Relaxed surfaces of Hf (I-43d)

Miller indices refer to the conventional cell with roughly a = 7.1 Å. A slab's termination, or an adsorbate's site, needn't be the most stable one. Unless it was free, the lattice is the bulk crystal's, which may come from another functional.

A (110) slab (Hf24), relaxed in r2SCAN with the first 8 atoms held:
24
Lattice="6.1528 0 0 -2.0509 5.8009 0 0 0 28.0201" pbc="T T F"
Hf 4.008 1.317 12.524
Hf 0.931 1.716 12.754
Hf -0.094 4.617 12.754
Hf 2.982 4.218 12.984
Hf 5.033 2.767 15.036
Hf 0.282 0 15.266
Hf 3.359 0 15.266
Hf 1.957 2.767 15.496
Hf 0.415 3.502 7.678
Hf 1.379 0.623 7.782
Hf 4.499 1.171 8.037
Hf 3.565 4.065 7.988
Hf 0.987 5.326 10.024
Hf 2.141 2.473 10.08
Hf -0.923 2.969 10.295
Hf 6.127 0.025 10.388
Hf 0.032 4.335 17.633
Hf 3.107 4.471 17.725
Hf 3.669 1.393 17.94
Hf 0.59 1.256 17.996
Hf 1.655 3.182 19.983
Hf 4.695 3.266 20.032
Hf 2.179 0.057 20.238
Hf 5.215 0.108 20.342

A (100) slab (Hf24), relaxed in r2SCAN:
24
Lattice="7.1047 0 0 0 7.1047 0 0 0 24.2066" pbc="T T F"
Hf 3.453 0.133 7.727
Hf 3.652 3.419 7.727
Hf 7.033 3.586 7.89
Hf 0.072 7.071 7.89
Hf 2.024 5.137 9.376
Hf 5.081 5.52 9.376
Hf 5.371 1.619 9.548
Hf 1.734 1.934 9.548
Hf 6.888 3.742 11.083
Hf 0.216 6.915 11.083
Hf 3.75 3.666 11.392
Hf 3.354 6.991 11.392
Hf 5.442 1.578 12.814
Hf 1.663 1.974 12.814
Hf 1.586 5.112 13.124
Hf 5.519 5.545 13.124
Hf 3.71 3.595 14.658
Hf 3.395 7.062 14.658
Hf 0.192 0.248 14.831
Hf 6.913 3.305 14.831
Hf 1.743 5.257 16.316
Hf 5.362 5.4 16.316
Hf 5.196 1.676 16.479
Hf 1.909 1.876 16.479

A (310) slab (Hf40), relaxed in r2SCAN with the first 16 atoms held:
40
Lattice="7.1047 0 0 -3.5523 11.2335 0 0 0 25.3161" pbc="T T F"
Hf 1.613 2.144 10.767
Hf -0.163 7.76 10.767
Hf 3.715 8.069 10.87
Hf 5.491 2.041 11.076
Hf 1.939 5.823 11.993
Hf -3.389 11.027 12.199
Hf 3.389 0.103 12.302
Hf 5.166 5.72 12.302
Hf 3.389 3.267 13.014
Hf 1.613 8.884 13.014
Hf 0.163 3.576 13.117
Hf -1.613 8.781 13.323
Hf 5.491 1.329 14.24
Hf 0.163 6.534 14.446
Hf 1.613 1.226 14.549
Hf 3.389 6.843 14.549
Hf 5.45 3.37 7.896
Hf -0.077 8.856 7.91
Hf 1.724 3.333 7.971
Hf 3.653 8.927 7.968
Hf -0.173 0.93 8.541
Hf 3.844 1.078 8.581
Hf -1.92 6.442 8.732
Hf 1.88 6.705 8.935
Hf -1.605 10.423 9.832
Hf 3.597 4.217 10.032
Hf 1.65 10.021 9.975
Hf -0.037 4.538 10.136
Hf 3.516 10.066 15.18
Hf 5.202 4.583 15.341
Hf 0.044 10.387 15.284
Hf 1.947 4.18 15.484
Hf -1.672 7.898 16.381
Hf 1.632 8.161 16.585
Hf 3.844 2.292 16.735
Hf -0.173 2.44 16.776
Hf 1.724 0.037 17.345
Hf 0.101 5.677 17.348
Hf 5.45 0 17.42
Hf 3.475 5.747 17.406

A (332) slab (Hf56), relaxed in r2SCAN with the first 20 atoms held:
56
Lattice="10.0475 0 0 0 11.7818 0 0 0 25.2558" pbc="T T F"
Hf 7.305 2.53 10.94
Hf 2.512 2.923 10.87
Hf 2.742 8.421 10.94
Hf 7.536 8.814 10.87
Hf 9.817 4.137 11.697
Hf 0.23 10.028 11.697
Hf 5.024 4.333 12.044
Hf 5.024 10.224 12.044
Hf 2.512 0.246 12.385
Hf 7.536 6.136 12.385
Hf 2.282 5.744 12.454
Hf 7.766 11.634 12.454
Hf 5.254 1.459 13.212
Hf 4.793 7.35 13.212
Hf 0 1.656 13.559
Hf 0 7.547 13.559
Hf 7.536 3.459 13.9
Hf 2.512 9.35 13.9
Hf 2.742 3.066 13.969
Hf 7.305 8.957 13.969
Hf 0.066 0.512 7.513
Hf 9.982 6.403 7.513
Hf 7.973 2.426 8.112
Hf 2.074 8.317 8.112
Hf 2.702 1.706 8.204
Hf 7.346 7.597 8.204
Hf 0.507 3.644 8.739
Hf 9.541 9.535 8.739
Hf 5.061 3.72 9.072
Hf 4.987 9.611 9.072
Hf 2.558 5.705 9.348
Hf 7.49 11.596 9.348
Hf 7.872 5.078 9.479
Hf 2.176 10.969 9.479
Hf 4.76 0.869 10.169
Hf 5.288 6.76 10.169
Hf 10.02 1.16 10.328
Hf 0.027 7.051 10.328
Hf 0.241 4.669 14.607
Hf 9.807 10.559 14.607
Hf 5.039 4.881 15.136
Hf 5.008 10.772 15.136
Hf 2.259 0.456 15.446
Hf 7.788 6.347 15.446
Hf 7.648 0.832 15.465
Hf 2.399 6.723 15.465
Hf 4.851 1.941 16.158
Hf 5.196 7.832 16.158
Hf 0.141 2.463 16.573
Hf 9.906 8.354 16.573
Hf 2.67 4.11 16.815
Hf 7.378 10.001 16.815
Hf 7.459 3.788 16.885
Hf 2.589 9.679 16.885
Hf 0.029 5.324 17.409
Hf 10.018 11.214 17.409

A (411) slab (Hf56), relaxed in r2SCAN with the first 22 atoms held:
56
Lattice="10.0475 0 0 -5.0238 10.657 0 0 0 26.5686" pbc="T T F"
Hf 7.305 1.238 11.303
Hf -0.23 6.567 11.303
Hf 2.512 0.913 11.533
Hf 5.024 6.675 11.686
Hf 5.254 3.607 12.14
Hf 2.742 8.935 12.14
Hf -2.512 8.609 12.37
Hf 0 3.715 12.524
Hf -0.23 0.646 12.977
Hf 2.282 5.975 12.977
Hf -2.512 5.649 13.208
Hf 5.024 0.755 13.361
Hf 2.742 3.015 13.814
Hf 0.23 8.343 13.814
Hf 7.536 2.689 14.045
Hf 5.024 8.452 14.198
Hf 2.282 0.054 14.652
Hf 4.793 5.383 14.652
Hf 2.512 10.386 14.882
Hf 0 5.491 15.036
Hf 0.23 2.423 15.489
Hf -2.282 7.751 15.489
Hf 0.033 0.122 7.756
Hf 4.527 7.82 8.234
Hf 7.68 2.366 8.448
Hf 2.346 2.284 8.467
Hf -0.009 7.705 8.497
Hf -2.196 10.056 8.784
Hf 0.25 4.592 9.136
Hf 2.488 9.965 9.06
Hf 4.917 4.757 9.198
Hf 4.902 1.532 9.568
Hf -2.838 7.29 9.583
Hf 2.418 6.801 9.908
Hf -0.092 1.805 10.184
Hf 7.696 4.428 10.53
Hf 5.254 9.525 10.507
Hf 2.621 3.857 10.911
Hf 0.005 9.502 10.883
Hf 2.456 7.42 15.723
Hf 4.797 2.407 15.87
Hf 7.434 4.748 16.084
Hf -0.155 10.073 16.182
Hf 2.493 4.362 16.491
Hf 4.969 10.412 16.693
Hf 7.461 1.83 17.148
Hf 5.099 7.328 17.171
Hf 2.173 1.625 17.543
Hf -0.023 7.393 17.599
Hf -0.16 4.241 17.875
Hf 2.297 9.409 17.892
Hf 5.179 4.309 17.957
Hf -2.463 9.355 17.993
Hf -2.553 6.389 18.528
Hf 4.936 1.071 18.568
Hf 2.566 6.388 18.583

A (431) slab (Hf64), relaxed in r2SCAN with the first 24 atoms held:
64
Lattice="6.1528 0 0 2.0509 20.9156 0 0 0 26.019" pbc="T T F"
Hf 0.931 4.683 10.983
Hf 2.333 14.882 11.047
Hf 5.409 14.882 11.047
Hf 2.982 11.882 11.552
Hf 1.957 1.867 11.68
Hf 5.033 1.535 11.999
Hf 6.059 11.993 11.999
Hf 1.957 19.525 12.249
Hf 1.308 9.251 12.441
Hf 4.384 9.251 12.441
Hf 5.033 19.967 12.377
Hf 5.033 6.251 12.946
Hf 6.059 17.152 13.073
Hf 1.957 6.362 13.393
Hf 2.982 16.82 13.393
Hf 4.008 13.893 13.642
Hf 3.359 3.62 13.834
Hf 6.435 3.62 13.834
Hf 7.084 14.336 13.77
Hf 0.931 0.62 14.339
Hf 1.957 11.52 14.467
Hf 4.008 0.731 14.786
Hf 5.033 11.188 14.786
Hf 6.059 8.262 15.036
Hf 2.122 18.815 7.873
Hf 5.163 18.813 7.879
Hf 4.352 8.053 8.01
Hf 2.447 15.835 8.259
Hf 5.469 15.773 8.251
Hf 2.204 5.452 8.496
Hf 5.2 5.315 8.603
Hf 3.11 2.145 8.83
Hf 3.929 13.231 9.007
Hf 6.209 2.415 9.237
Hf 6.993 13.051 9.198
Hf 2.027 9.844 9.493
Hf 5.021 10.346 9.725
Hf 6.56 20.53 9.728
Hf 3.51 20.596 9.717
Hf 6.972 17.523 10.14
Hf 6.416 7.499 10.176
Hf 3.923 17.609 10.267
Hf 3.384 7.112 10.543
Hf 3.949 4.127 10.885
Hf 2.967 8.672 15.02
Hf 4.475 18.843 15.149
Hf 7.519 18.775 15.161
Hf 5.033 15.916 15.74
Hf 3.757 5.725 15.824
Hf 0.735 5.493 16.152
Hf 1.912 15.9 16.166
Hf 1.995 2.731 16.338
Hf 6.509 13.269 16.521
Hf 4.999 3.033 16.562
Hf 3.359 13.132 16.563
Hf 1.148 10.256 16.942
Hf 5.754 0.024 17.157
Hf 4.251 9.925 17.357
Hf 4.645 20.832 17.357
Hf 6.115 18.14 17.614
Hf 2.256 7.631 17.74
Hf 3.015 18.363 17.694
Hf 5.235 7.139 17.929
Hf 2.717 4.804 18.309

A (211) slab (Hf32), relaxed in r2SCAN with the first 16 atoms held:
32
Lattice="6.1528 0 0 0 10.0475 0 0 0 25.2846" pbc="T T F"
Hf 6.059 0.23 10.4
Hf 2.982 4.793 10.4
Hf 2.982 0 10.799
Hf 6.059 5.024 10.799
Hf 4.008 7.305 11.851
Hf 0.931 7.766 11.851
Hf 1.308 2.512 11.984
Hf 4.384 2.512 11.984
Hf 1.957 5.254 13.301
Hf 5.033 9.817 13.301
Hf 1.957 0 13.7
Hf 5.033 5.024 13.7
Hf 6.059 2.282 14.751
Hf 2.982 2.742 14.751
Hf 0.282 7.536 14.884
Hf 3.359 7.536 14.884
Hf 1.376 0.003 7.93
Hf 4.453 5.021 7.93
Hf 1.184 5.155 7.989
Hf 4.26 9.917 7.989
Hf 2.814 2.384 8.917
Hf 5.891 2.639 8.917
Hf 2.567 7.491 9.189
Hf 5.644 7.58 9.189
Hf 3.58 0.111 16.273
Hf 0.503 4.913 16.273
Hf 3.507 5.033 16.57
Hf 0.43 10.038 16.57
Hf 1.836 2.53 17.503
Hf 4.912 2.494 17.503
Hf 1.909 7.546 17.455
Hf 4.986 7.525 17.455

A (510) slab (Hf64), relaxed in r2SCAN with the first 24 atoms held:
64
Lattice="7.1047 0 0 -3.5523 18.1134 0 0 0 26.1467" pbc="T T F"
Hf -1.939 15.455 11.047
Hf 5.166 0.569 11.361
Hf 1.939 0.505 11.68
Hf 0.163 9.562 11.68
Hf 3.389 9.881 11.744
Hf 5.491 4.372 12.121
Hf 3.389 13.109 12.057
Hf 0.163 13.428 12.121
Hf 1.613 4.308 12.441
Hf 5.166 7.536 12.754
Hf 1.939 7.472 13.073
Hf 0.163 16.528 13.073
Hf 3.389 16.848 13.137
Hf -0.163 1.962 13.451
Hf 3.715 2.282 13.515
Hf -1.613 11.338 13.515
Hf 1.613 11.274 13.834
Hf -1.939 14.502 14.147
Hf 3.715 5.382 14.467
Hf -0.163 5.701 14.531
Hf 1.939 14.438 14.467
Hf -0.163 8.929 14.844
Hf 1.939 0.192 14.908
Hf 3.715 9.248 14.908
Hf 3.442 6.946 7.688
Hf 0.12 7.036 7.775
Hf -0.122 10.404 8.106
Hf 3.714 10.571 8.14
Hf 1.889 1.465 8.326
Hf 5.255 1.434 8.439
Hf 1.63 4.603 8.755
Hf 5.409 4.922 8.981
Hf 3.621 13.834 8.997
Hf -0.064 13.918 9.005
Hf -0.197 17.224 9.258
Hf -3.29 17.397 9.293
Hf 1.967 8.704 9.468
Hf 5.212 8.339 9.569
Hf 1.636 11.686 10.015
Hf -1.629 11.757 10.315
Hf 0.034 2.558 10.355
Hf 3.509 2.878 10.43
Hf 3.319 6.174 10.664
Hf 1.911 15.578 10.725
Hf 0.187 6.433 10.754
Hf 5.128 0.195 15.231
Hf 1.646 3.535 15.593
Hf 5.478 3.197 15.803
Hf 3.759 12.317 15.782
Hf -0.231 12.606 15.856
Hf -0.001 15.872 16.134
Hf 3.521 16.23 16.242
Hf 1.881 6.97 16.252
Hf 5.137 7.199 16.509
Hf 1.716 10.424 16.867
Hf -1.7 10.354 17.142
Hf 0.265 1.398 17.23
Hf 3.335 1.595 17.304
Hf 3.61 4.85 17.488
Hf -0.056 4.926 17.522
Hf 1.822 13.991 17.547
Hf -1.881 14.1 17.681
Hf 1.665 17.387 18.145
Hf -1.65 17.296 18.207
